Relaxed structures from a DFT study of these cases:
- solid Ga(C3H9OP)Cl3 (C3H9OP has SMILES CP(C)(C)=O); molecular crystal, 2 formula units per primitive cell
- gaseous Ga(C3H9OP)Cl3 (C3H9OP has SMILES CP(C)(C)=O); 2 formula units per primitive cell

They can include metastable forms, forms that only their symmetry keeps from distorting, and reference structures, such as a clean host or a free molecule. Many lattices were held, and may come from another functional.

The crystal (Ga(C3H9OP)Cl3), relaxed in rev-vdW-DF2 with the lattice free:
{"group": "Cc", "cell": {"a": 8.161, "b": 10.175, "c": 12.349, "beta": 105.98}, "sites": [["C", "4a", 0.2043, 0.2804, 0.8843], ["C", "4a", 0.3934, 0.091, 0.2598], ["C", "4a", 0.4521, 0.3652, 0.2116], ["Cl", "4a", 0.1146, 0.4084, 0.5289], ["Cl", "4a", 0.1518, 0.0642, 0.4745], ["Cl", "4a", 0.4882, 0.2337, 0.6792], ["Ga", "4a", 0.2905, 0.2488, 0.5189], ["H", "4a", 0.0097, 0.0415, 0.7484], ["H", "4a", 0.0114, 0.1673, 0.6462], ["H", "4a", 0.2219, 0.3612, 0.9457], ["H", "4a", 0.2575, 0.1032, 0.2156], ["H", "4a", 0.2616, 0.1896, 0.9268], ["H", "4a", 0.2678, 0.3066, 0.8192], ["H", "4a", 0.3146, 0.38, 0.1738], ["H", "4a", 0.4098, 0.0164, 0.3265], ["H", "4a", 0.4624, 0.059, 0.1993], ["O", "4a", 0.3916, 0.2978, 0.407], ["P", "4a", 0.481, 0.2441, 0.3204]]}

A free molecule (3 C, 3 Cl, 1 Ga, 9 H, 1 O and 1 P atoms), relaxed in rev-vdW-DF2:
18
pbc="F F F"
H 0.544 -1.323 -2.139
H 0.998 0.395 -2.403
H 1.871 -0.598 -1.179
H 0.355 2.398 -0.39
H -0.381 1.898 1.177
H 1.305 1.441 0.802
H -2.227 -0.545 -1.601
H -1.77 1.163 -1.916
H -2.575 0.71 -0.375
Cl 2.632 -1.059 1.578
Cl 0.163 -3.555 2.64
Cl -0.116 -0.039 3.701
O -0.458 -1.056 0.659
C 0.898 -0.403 -1.652
C 0.307 1.605 0.371
C -1.86 0.385 -1.144
P -0.269 0.069 -0.367
Ga 0.583 -1.486 2.238
